Relaxed point defects in Y2Ti2O7 (Fd-3m)

Each is one defect in a periodic cell, named by the atoms that it adds and removes. Nearby atoms may have rearranged, and its site needn't be the most stable one. Unless it was free, the lattice is the bulk crystal's, which may come from another functional.

One O vacancy (O55Ti16Y16), relaxed in r2SCAN:
87
Lattice="0 10.0945 0 -10.0945 0 0 0 0 10.0945" pbc="T T T"
Y -2.572 2.523 0.001
Y -0.027 5.063 0.002
Y -7.59 7.6 0.019
Ti -2.444 7.621 0.022
Ti -9.943 0.103 0.103
O -1.292 8.852 0.801
O -6.32 3.577 0.945
O -8.892 3.468 1.23
O -3.795 8.345 1.242
O -3.871 1.262 1.262
O -0.897 1.262 1.262
O -3.795 4.273 1.281
O -8.845 6.309 1.262
O -5.896 6.309 1.262
O -1.705 6.309 1.262
O -8.892 9.15 1.294
O -6.32 9.042 1.578
O -1.292 3.766 1.723
Ti -9.943 2.42 2.42
Y -2.572 0.001 2.523
Y -7.59 5.018 2.504
Ti -2.444 4.997 2.501
Ti -5.008 7.537 2.538
Y -0.027 7.555 2.522
Y -4.918 2.632 2.632
Ti -7.61 10.049 2.57
O -3.812 6.341 3.322
O -8.892 1.23 3.468
O -6.32 0.945 3.577
O -4.291 8.875 3.744
O -1.292 1.723 3.766
O -9.281 3.772 3.772
O -6.311 3.835 3.835
O -3.326 3.821 3.821
O -1.278 5.856 3.79
O -6.336 6.828 3.767
O -8.424 8.829 3.789
O -1.292 8.84 3.778
O -8.841 6.303 4.246
O -3.795 1.281 4.273
Y -7.59 2.504 5.018
Ti -2.444 2.501 4.997
Ti -10.067 5.026 5.026
Ti -7.582 7.572 5.046
Y -0.027 0.002 5.063
Y -5.067 5.074 5.074
Y -2.482 7.552 5.066
Ti -5.008 10.08 5.081
O -6.336 8.851 5.79
O -1.278 3.79 5.856
O -8.845 1.262 6.309
O -5.896 1.262 6.309
O -1.705 1.262 6.309
O -3.812 3.322 6.341
O -8.841 4.246 6.303
O -6.75 6.309 6.309
O -3.772 6.309 6.309
O -0.803 6.309 6.309
O -8.841 8.372 6.315
O -3.812 9.296 6.277
O -6.336 3.767 6.828
O -1.278 8.828 6.763
Ti -5.008 2.538 7.537
Y -5.067 7.544 7.544
Y -7.59 0.019 7.6
Ti -2.444 0.022 7.621
Y -0.027 2.522 7.555
Ti -7.582 5.046 7.572
Y -2.482 5.066 7.552
Ti -10.067 7.592 7.592
O -3.795 1.242 8.345
O -8.841 6.315 8.372
O -8.424 3.789 8.829
O -1.292 3.778 8.84
O -1.278 6.763 8.828
O -9.281 8.846 8.846
O -6.311 8.783 8.783
O -3.326 8.797 8.797
O -1.292 0.801 8.852
O -4.291 3.744 8.875
O -6.336 5.79 8.851
O -6.32 1.578 9.042
O -8.892 1.294 9.15
O -3.812 6.277 9.296
Ti -7.61 2.57 10.049
Y -4.918 9.987 9.987
Ti -5.008 5.081 10.08
